Relaxed structures from a DFT study of the gas-phase oxidative addition Ru(dmbd)(CO)2 + H2 → RuH2(dmbd)(CO)2; dmbd: 2,3-dimethylbutadiene

They can include metastable forms and fragments. Learned potentials proposed many of the starting structures.

A free molecule (8 C, 12 H, 2 O and 1 Ru atoms, singlet), relaxed in ωB97X-D3(BJ):
23
pbc="F F F"
Ru 0.337 -1.136 -0.321
C -1.475 -0.753 0.841
H -2.334 -0.89 0.182
H -1.587 -1.218 1.825
C -0.675 0.426 0.778
C -0.147 1.089 2.025
H -0.83 1.899 2.332
H -0.101 0.363 2.849
H 0.854 1.515 1.887
C -0.366 0.902 -0.556
C -0.89 0.128 -1.632
H -1.906 -0.268 -1.607
H -0.531 0.382 -2.634
C 0.504 2.106 -0.81
H 1.004 2.014 -1.785
H -0.125 3.012 -0.841
H 1.273 2.246 -0.041
C 0.961 -2.383 0.985
O 1.29 -3.122 1.789
C 1.463 -1.625 -1.788
O 2.097 -1.896 -2.695
H 1.713 -0.376 0.115
H -0.528 -2.415 -0.899

An intermediate (8 C, 12 H, 2 O and 1 Ru atoms, singlet), relaxed in ωB97X-D3(BJ):
23
pbc="F F F"
Ru 0.359 -1.119 -0.408
C -0.471 0.371 -1.756
H 0.085 0.708 -2.637
H -1.515 0.121 -1.967
C -0.127 1.012 -0.51
C 0.858 2.155 -0.47
H 1.506 2.131 0.417
H 0.311 3.113 -0.466
H 1.495 2.144 -1.366
C -0.69 0.444 0.672
C -1.543 -0.71 0.452
H -1.864 -1.244 1.354
H -2.325 -0.658 -0.312
C -0.392 0.954 2.059
H -1.09 1.767 2.317
H 0.631 1.34 2.161
H -0.531 0.152 2.798
C -0.197 -2.631 -1.448
O -0.612 -3.501 -2.061
C 0.965 -2.075 1.128
O 1.284 -2.633 2.076
H 2.021 -0.653 -0.682
H 1.84 -1.187 -1.352
